Relaxed structures from a DFT study of these cases:
- solid Ru(C5H4Me)2; molecular crystal, 4 formula units per primitive cell, hypothetical packing copied from the Fe analogue
- gaseous Ru(C5H4Me)2; 4 formula units per primitive cell, hypothetical packing copied from the Fe analogue

They can include metastable forms, forms that only their symmetry keeps from distorting, and reference structures, such as a clean host or a free molecule. Many lattices were held, and may come from another functional.

The crystal (RuC12H14), relaxed in rev-vdW-DF2 with the lattice free:
{"group": "P2_1/c", "cell": {"a": 11.987, "b": 7.632, "c": 10.987, "beta": 103.67}, "sites": [["C", "4e", 0.0767, 0.7461, 0.0357], ["C", "4e", 0.1419, 0.0904, 0.7941], ["C", "4e", 0.185, 0.6889, 0.0019], ["C", "4e", 0.1968, 0.566, 0.9061], ["C", "4e", 0.2409, 0.2265, 0.1469], ["C", "4e", 0.2416, 0.1444, 0.7427], ["C", "4e", 0.2976, 0.7426, 0.5558], ["C", "4e", 0.3155, 0.5591, 0.9016], ["C", "4e", 0.356, 0.2069, 0.1313], ["C", "4e", 0.3582, 0.0848, 0.7859], ["C", "4e", 0.3782, 0.6779, 0.9943], ["C", "4e", 0.4286, 0.1766, 0.7178], ["H", "4e", 0.0105, 0.6431, 0.0173], ["H", "4e", 0.04, 0.6374, 0.4806], ["H", "4e", 0.06, 0.1101, 0.7246], ["H", "4e", 0.0934, 0.7183, 0.6356], ["H", "4e", 0.1274, 0.0091, 0.3469], ["H", "4e", 0.1393, 0.1692, 0.8777], ["H", "4e", 0.1486, 0.5487, 0.3219], ["H", "4e", 0.1659, 0.1538, 0.0968], ["H", "4e", 0.3166, 0.6467, 0.6312], ["H", "4e", 0.3517, 0.0241, 0.3402], ["H", "4e", 0.3832, 0.1193, 0.0656], ["H", "4e", 0.3868, 0.5148, 0.3576], ["H", "4e", 0.4706, 0.7003, 0.0154], ["H", "4e", 0.4793, 0.6617, 0.7709], ["Ru", "4e", 0.2993, 0.0241, 0.5871]]}

A free molecule (12 C, 14 H and 1 Ru atoms), relaxed in rev-vdW-DF2:
27
pbc="F F F"
H 2.201 -1.967 2.3
H 2.003 -0.208 2.118
H 0.613 -1.218 2.585
H -1.009 1 2.554
H 0.381 2.01 2.087
H -1.236 2.735 2.235
H 1.609 -1.133 -2.838
H -0.511 -2.673 -2.126
H -0.554 1.825 -2.879
H -2.674 0.285 -2.167
H 2.779 -0.223 -0.563
H -0.642 -2.709 0.586
H 0.638 2.706 -0.604
H -2.783 0.22 0.545
C 1.512 -1.179 1.952
C -0.69 1.833 1.91
C 1.282 -1.342 -1.822
C 0.162 -2.156 -1.446
C -0.866 1.595 -1.863
C -1.986 0.781 -1.487
C 1.898 -0.859 -0.619
C 0.092 -2.172 -0.013
C -0.235 2.058 -0.66
C -2.041 0.745 -0.053
C 1.166 -1.369 0.509
C -0.958 1.535 0.469
Ru -0.151 -0.121 -0.712
